Relaxed structures from a DFT study of an adatom of Se on free-standing monolayer WSe2 (2H) under 2% biaxial tension

They can include metastable forms and reference structures, such as a clean host or a free molecule. Learned potentials proposed many of the starting structures, and made any amorphous part.

A slab (Se73W36, charge -2), relaxed in r2SCAN+rVV10:
109
Lattice="20.191 0 0 -10.0955 17.4859 0 0 0 19" pbc="T T F"
Se 10.096 13.628 6.527
Se 0 1.936 6.669
Se 10.096 1.95 6.669
Se 3.359 1.951 6.668
Se 6.726 1.952 6.669
Se 13.465 1.952 6.669
Se 16.832 1.951 6.668
Se -1.68 4.863 6.672
Se 1.68 4.863 6.672
Se 5.044 4.867 6.669
Se 8.408 4.866 6.672
Se 11.783 4.866 6.672
Se 15.148 4.867 6.669
Se -3.367 7.783 6.674
Se 0 7.78 6.671
Se 3.367 7.783 6.674
Se 6.727 7.784 6.665
Se 10.096 7.77 6.662
Se 13.464 7.784 6.665
Se -5.067 10.703 6.673
Se -1.687 10.695 6.673
Se 1.687 10.695 6.673
Se 5.067 10.703 6.673
Se 8.454 10.71 6.704
Se 11.737 10.71 6.704
Se -6.757 13.618 6.68
Se -3.375 13.606 6.671
Se 0 13.606 6.67
Se 3.375 13.606 6.671
Se 6.757 13.618 6.68
Se -8.414 16.494 6.689
Se -5.049 16.524 6.665
Se -1.685 16.52 6.67
Se 1.685 16.52 6.67
Se 5.05 16.524 6.665
Se 8.415 16.493 6.689
W 0 0.001 8.315
W 3.38 0.014 8.31
W 6.726 0.008 8.308
W 10.096 0.006 8.309
W 13.465 0.008 8.308
W 16.811 0.014 8.31
W -1.675 2.917 8.312
W 1.676 2.917 8.312
W 5.041 2.925 8.31
W 8.411 2.92 8.309
W 11.78 2.92 8.309
W 15.15 2.925 8.31
W -3.363 5.836 8.311
W 0 5.838 8.312
W 3.363 5.836 8.311
W 6.721 5.845 8.31
W 10.096 5.838 8.309
W 13.47 5.844 8.31
W 8.42 8.712 8.312
W 11.772 8.712 8.312
W -5.053 8.757 8.313
W -1.681 8.752 8.312
W 1.682 8.752 8.312
W 5.053 8.757 8.313
W -6.742 11.675 8.315
W -3.374 11.664 8.313
W 0 11.665 8.311
W 3.374 11.664 8.313
W 6.742 11.675 8.315
W 10.096 11.843 8.327
W 8.517 14.51 8.313
W 11.675 14.51 8.312
W -5.048 14.593 8.311
W -1.685 14.575 8.31
W 1.686 14.575 8.31
W 5.048 14.593 8.311
Se 10.096 1.95 9.949
Se 6.727 1.951 9.949
Se 13.464 1.951 9.949
Se 8.41 4.865 9.947
Se 11.782 4.865 9.947
Se 8.445 10.701 9.943
Se 11.747 10.701 9.943
Se -8.412 16.496 9.945
Se -1.685 16.521 9.948
Se 1.686 16.521 9.949
Se 8.412 16.496 9.945
Se 0 1.937 9.957
Se 3.361 1.949 9.954
Se 16.831 1.95 9.954
Se -1.68 4.863 9.952
Se 1.681 4.863 9.952
Se 5.045 4.866 9.952
Se 15.146 4.866 9.952
Se -3.367 7.782 9.951
Se 0 7.78 9.954
Se 3.367 7.782 9.951
Se 6.728 7.783 9.96
Se 10.096 7.769 9.959
Se 13.463 7.782 9.96
Se -5.065 10.703 9.956
Se -1.686 10.695 9.952
Se 1.687 10.695 9.952
Se 5.065 10.703 9.956
Se -6.752 13.62 9.957
Se -3.374 13.608 9.952
Se 0 13.608 9.951
Se 3.375 13.608 9.953
Se 6.752 13.62 9.957
Se -5.049 16.524 9.954
Se 5.05 16.524 9.954
Se 10.096 13.635 10.115
Se 10.1 13.748 12.473

A slab (Se73W36, charge -2), relaxed in r2SCAN+rVV10:
109
Lattice="20.191 0 0 -10.0955 17.4859 0 0 0 19" pbc="T T F"
Se 8.414 16.531 6.52
Se -0.003 1.915 6.688
Se 3.364 1.948 6.663
Se 6.728 1.944 6.668
Se 10.096 1.944 6.669
Se 13.459 1.949 6.663
Se 16.826 1.913 6.69
Se -1.684 4.844 6.668
Se 1.675 4.86 6.666
Se 5.043 4.862 6.668
Se 8.412 4.86 6.667
Se 11.781 4.863 6.668
Se 15.148 4.861 6.666
Se -3.364 7.772 6.671
Se -0.003 7.772 6.671
Se 3.361 7.778 6.667
Se 6.725 7.777 6.67
Se 10.099 7.777 6.67
Se 13.463 7.778 6.667
Se -5.051 10.694 6.672
Se -1.683 10.69 6.669
Se 1.684 10.694 6.672
Se 5.045 10.696 6.664
Se 8.412 10.682 6.661
Se 11.78 10.695 6.664
Se -6.75 13.613 6.67
Se -3.371 13.605 6.671
Se 0.004 13.605 6.671
Se 3.383 13.614 6.671
Se 6.767 13.621 6.698
Se 10.057 13.621 6.699
Se -8.442 16.531 6.683
Se -5.057 16.515 6.668
Se -1.684 16.516 6.668
Se 1.69 16.515 6.668
Se 5.076 16.533 6.684
W 3.37 0.019 8.309
W 6.727 -0.002 8.308
W 13.453 0.02 8.31
W 1.698 2.923 8.309
W 5.043 2.918 8.307
W 8.412 2.917 8.307
W 11.781 2.918 8.307
W 15.123 2.925 8.309
W 18.508 2.909 8.314
W -3.36 5.827 8.31
W -0.007 5.827 8.31
W 3.358 5.835 8.308
W 6.728 5.831 8.307
W 10.096 5.831 8.307
W 13.467 5.835 8.308
W -5.047 8.747 8.31
W -1.683 8.748 8.31
W 1.68 8.747 8.31
W 8.412 8.748 8.307
W 5.039 8.754 8.309
W 11.785 8.754 8.309
W 6.737 11.629 8.31
W 10.088 11.628 8.31
W -6.736 11.668 8.311
W -3.365 11.661 8.311
W -0.002 11.661 8.311
W 3.369 11.668 8.311
W -5.058 14.574 8.311
W -1.684 14.575 8.31
W 1.691 14.574 8.311
W 5.059 14.584 8.314
W 11.766 14.584 8.314
W 8.411 14.745 8.322
W 6.847 17.415 8.314
W 9.981 17.419 8.312
W 0.002 17.484 8.308
Se 0 1.919 9.946
Se 6.727 1.945 9.947
Se 10.096 1.945 9.947
Se 16.823 1.918 9.944
Se 5.044 4.861 9.947
Se 8.412 4.86 9.948
Se 11.78 4.862 9.947
Se -3.364 7.772 9.95
Se -0.003 7.772 9.95
Se 6.727 7.776 9.946
Se 10.098 7.776 9.946
Se -5.051 10.693 9.949
Se 1.684 10.693 9.949
Se -3.37 13.605 9.95
Se 0.003 13.605 9.95
Se 6.759 13.613 9.945
Se 10.064 13.614 9.943
Se -1.684 16.518 9.949
Se 3.364 1.949 9.954
Se 13.459 1.949 9.954
Se -1.684 4.846 9.956
Se 1.677 4.859 9.953
Se 15.147 4.859 9.954
Se 3.362 7.776 9.95
Se 13.462 7.777 9.95
Se -1.683 10.69 9.952
Se 5.046 10.694 9.957
Se 8.412 10.681 9.957
Se 11.778 10.694 9.957
Se -6.748 13.613 9.955
Se 3.381 13.613 9.954
Se -8.437 16.532 9.952
Se -5.056 16.517 9.952
Se 1.689 16.517 9.953
Se 5.069 16.533 9.952
Se 8.414 16.535 10.121
Se 8.425 16.601 12.48

A slab (Se73W36), relaxed in rev-vdW-DF2:
109
Lattice="20.2228 0 0 -10.1114 17.5135 0 0 0 19" pbc="T T F"
Se 6.742 1.947 6.776
Se 10.112 1.946 6.775
Se 13.481 1.946 6.775
Se 16.851 1.947 6.776
Se -0.006 1.965 6.754
Se 3.376 1.965 6.754
Se -1.687 4.871 6.773
Se 1.685 4.866 6.78
Se 5.057 4.871 6.773
Se 8.427 4.866 6.775
Se 11.796 4.865 6.776
Se 15.166 4.866 6.774
Se -3.369 7.784 6.778
Se 0 7.785 6.778
Se 3.37 7.785 6.778
Se 6.74 7.784 6.778
Se 10.111 7.783 6.775
Se 13.482 7.783 6.774
Se -5.051 10.698 6.773
Se -1.684 10.702 6.778
Se 1.685 10.703 6.781
Se 5.054 10.702 6.778
Se 8.422 10.698 6.773
Se 11.797 10.702 6.776
Se -6.727 13.607 6.754
Se -3.37 13.621 6.78
Se 0.001 13.62 6.778
Se 3.369 13.62 6.778
Se 6.74 13.621 6.78
Se 10.098 13.607 6.754
Se -8.426 16.541 6.811
Se -5.037 16.536 6.754
Se -1.679 16.539 6.773
Se 1.685 16.539 6.778
Se 5.049 16.539 6.773
Se 8.407 16.536 6.754
W 3.426 0.032 8.412
W 10.111 0.001 8.434
W 13.482 0.001 8.434
W 20.167 0.032 8.412
W -1.68 2.925 8.429
W 1.685 2.908 8.428
W 5.05 2.925 8.429
W 8.428 2.92 8.432
W 11.796 2.918 8.433
W 15.165 2.92 8.432
W -3.372 5.837 8.433
W -0.004 5.839 8.434
W 3.374 5.839 8.434
W 6.742 5.837 8.434
W 10.111 5.838 8.433
W 13.482 5.838 8.433
W -5.057 8.756 8.433
W -1.684 8.757 8.436
W 1.685 8.756 8.437
W 5.054 8.758 8.436
W 8.427 8.756 8.434
W 11.797 8.754 8.432
W -6.733 11.677 8.429
W -3.371 11.672 8.434
W -0.001 11.676 8.437
W 3.371 11.676 8.437
W 6.741 11.672 8.434
W 10.103 11.677 8.429
W 11.797 14.53 8.412
W -5.065 14.6 8.428
W -1.682 14.597 8.434
W 1.685 14.593 8.436
W 5.053 14.597 8.434
W 8.436 14.6 8.428
W -3.368 17.506 8.429
W 6.738 17.506 8.429
Se -8.427 16.541 9.978
Se -0.006 1.947 10.092
Se 3.376 1.947 10.092
Se 6.739 1.945 10.084
Se 10.111 1.947 10.091
Se 13.482 1.947 10.091
Se 16.853 1.945 10.084
Se -1.687 4.866 10.092
Se 1.685 4.858 10.086
Se 5.057 4.866 10.092
Se 8.427 4.864 10.091
Se 11.796 4.865 10.09
Se 15.166 4.864 10.091
Se -3.371 7.783 10.091
Se 0 7.783 10.094
Se 3.37 7.783 10.095
Se 6.742 7.783 10.091
Se 10.112 7.784 10.091
Se 13.481 7.783 10.091
Se -5.056 10.701 10.092
Se -1.686 10.703 10.094
Se 1.685 10.703 10.094
Se 5.057 10.703 10.095
Se 8.426 10.701 10.092
Se 11.797 10.704 10.084
Se -6.743 13.616 10.092
Se -3.377 13.625 10.086
Se -0.001 13.622 10.094
Se 3.371 13.622 10.094
Se 6.747 13.625 10.086
Se 10.113 13.617 10.092
Se -5.052 16.545 10.092
Se -1.684 16.542 10.092
Se 1.685 16.541 10.091
Se 5.054 16.542 10.092
Se 8.423 16.545 10.092
Se -8.428 16.54 12.246
